Relaxed structures: KAgF5

Films of KAgF5 with (100) faces were cut to different thicknesses. Each has the bulk's composition, and bare surfaces. Indices refer to the conventional cell of the ordered crystal (C2/m). The in-plane lattice was held at the bulk's, and all atoms relaxed.

KAgF5 (C2/m), relaxed in PBEsol:
{"group": "C2/m", "cell": {"a": 9.434, "b": 4.167, "c": 6.136, "beta": 116.37}, "sites": [["Ag", "2d", 0, 0.5, 0.5], ["F", "2c", 0, 0, 0.5], ["F", "4i", 0.1274, 0.5, 0.3298], ["F", "4i", 0.1754, 0.5, 0.816], ["K", "2a", 0, 0, 0]]}

KAgF5 (C2/m), relaxed in r2SCAN+D3(BJ):
{"group": "C2/m", "cell": {"a": 8.86, "b": 4.15, "c": 5.914, "beta": 112.64}, "sites": [["Ag", "2d", 0, 0.5, 0.5], ["F", "2c", 0, 0, 0.5], ["F", "4i", 0.1467, 0.5, 0.3338], ["F", "4i", 0.167, 0.5, 0.8229], ["K", "2a", 0, 0, 0]]}

The (100) surface of KAgF5 (C2/m), 4.2 Å film, relaxed in r2SCAN:
7
Lattice="4.1601 0 0 0 5.9867 0 0 0 15.9628" pbc="T T F"
F 0 2.374 6.703
F 0 5.521 6.698
Ag 0 0.952 7.981
F 2.08 0.952 7.981
K 2.08 3.945 7.981
F 0 2.369 9.265
F 0 5.516 9.26

The (100) surface of KAgF5 (C2/m), 4.2 Å film, relaxed in PBEsol:
7
Lattice="4.1675 0 0 0 6.1359 0 0 0 15.9628" pbc="T T F"
F 0 2.396 6.7
F 0 5.684 6.707
Ag 0 0.975 7.981
F 2.084 0.975 7.981
K 2.084 4.043 7.981
F 0 2.402 9.256
F 0 5.691 9.263

The (100) surface of KAgF5 (C2/m), 4.2 Å film, relaxed in r2SCAN+D3(BJ):
7
Lattice="4.1496 0 0 0 5.9079 0 0 0 15.9628" pbc="T T F"
F 0 2.355 6.698
F 0 5.431 6.698
Ag 0 0.939 7.981
F 2.075 0.939 7.981
K 2.075 3.893 7.981
F 0 2.356 9.265
F 0 5.431 9.265

The (100) surface of KAgF5 (C2/m), 8.5 Å film, relaxed in r2SCAN:
14
Lattice="4.1601 0 0 0 5.9867 0 0 0 20.1878" pbc="T T F"
F 0 5.415 6.686
F 0 2.254 6.816
Ag 0 0.778 8.031
F 2.08 0.784 8.008
K 2.08 3.783 8.063
F 0 5.289 9.245
F 0 2.139 9.387
F 2.08 3.709 10.801
F 2.08 0.56 10.943
K 0 2.065 12.125
F 0 5.064 12.18
Ag 2.08 5.07 12.156
F 2.08 3.595 13.372
F 2.08 0.433 13.502

The (100) surface of KAgF5 (C2/m), 8.5 Å film, relaxed in PBEsol:
14
Lattice="4.1675 0 0 0 6.1359 0 0 0 20.1878" pbc="T T F"
F 0 5.749 6.572
F 0 2.429 6.837
Ag 0 0.893 7.978
F 2.084 0.899 7.97
K 2.084 3.968 8.057
F 0 5.497 9.125
F 0 2.184 9.4
F 2.084 3.81 10.788
F 2.084 0.496 11.063
K 0 2.026 12.131
F 0 5.094 12.218
Ag 2.084 5.101 12.209
F 2.084 3.565 13.351
F 2.084 0.245 13.615

The (100) surface of KAgF5 (C2/m), 8.5 Å film, relaxed in r2SCAN+D3(BJ):
14
Lattice="4.1496 0 0 0 5.9079 0 0 0 20.1878" pbc="T T F"
F 0 5.301 6.712
F 0 2.215 6.817
Ag 0 0.753 8.048
F 2.075 0.758 8.021
K 2.075 3.717 8.072
F 0 5.196 9.274
F 0 2.125 9.39
F 2.075 3.647 10.797
F 2.075 0.575 10.914
K 0 2.054 12.116
Ag 2.075 5.019 12.14
F 0 5.013 12.166
F 2.075 3.557 13.37
F 2.075 0.47 13.476

The (100) surface of KAgF5 (C2/m), 12.7 Å film, relaxed in r2SCAN:
21
Lattice="4.1601 0 0 0 5.9867 0 0 0 24.4128" pbc="T T F"
F 0 5.291 6.73
F 0 2.129 6.868
Ag 0 0.65 8.08
F 2.08 0.655 8.058
K 2.08 3.656 8.097
F 0 5.158 9.289
F 0 2.004 9.44
F 2.08 3.572 10.822
F 2.08 0.41 11.023
K 0 1.903 12.206
F 0 4.897 12.206
Ag 2.08 4.897 12.206
F 2.08 3.397 13.389
F 2.08 0.234 13.591
F 0 1.803 14.973
F 0 4.636 15.124
K 2.08 0.151 16.315
Ag 0 3.157 16.333
F 2.08 3.151 16.354
F 0 1.677 17.545
F 0 4.502 17.683

The (100) surface of KAgF5 (C2/m), 12.7 Å film, relaxed in PBEsol:
21
Lattice="4.1675 0 0 0 6.1359 0 0 0 24.4128" pbc="T T F"
F 0 5.72 6.567
F 0 2.397 6.855
Ag 0 0.851 7.985
F 2.084 0.856 7.975
K 2.084 3.927 8.041
F 0 5.447 9.117
F 0 2.124 9.418
F 2.084 3.777 10.751
F 2.084 0.444 11.105
K 0 1.951 12.206
F 0 5.019 12.206
Ag 2.084 5.019 12.206
F 2.084 3.458 13.308
F 2.084 0.124 13.662
F 0 1.777 14.994
F 0 4.591 15.296
F 2.084 3.045 16.438
Ag 0 3.05 16.428
K 2.084 6.11 16.371
F 0 1.505 17.558
F 0 4.317 17.846

The (100) surface of KAgF5 (C2/m), 12.7 Å film, relaxed in r2SCAN+D3(BJ):
21
Lattice="4.1496 0 0 0 5.9079 0 0 0 24.4128" pbc="T T F"
F 0 5.178 6.773
F 0 2.09 6.892
Ag 0 0.622 8.116
F 2.075 0.628 8.092
K 2.075 3.587 8.13
F 0 5.06 9.335
F 0 1.984 9.466
F 2.075 3.491 10.84
F 2.075 0.409 11.006
K 0 1.878 12.206
F 0 4.832 12.206
Ag 2.075 4.832 12.206
F 2.075 3.348 13.407
F 2.075 0.265 13.573
F 0 1.772 14.947
F 0 4.604 15.078
K 2.075 0.169 16.283
Ag 0 3.135 16.297
F 2.075 3.128 16.321
F 0 1.667 17.521
F 0 4.487 17.64
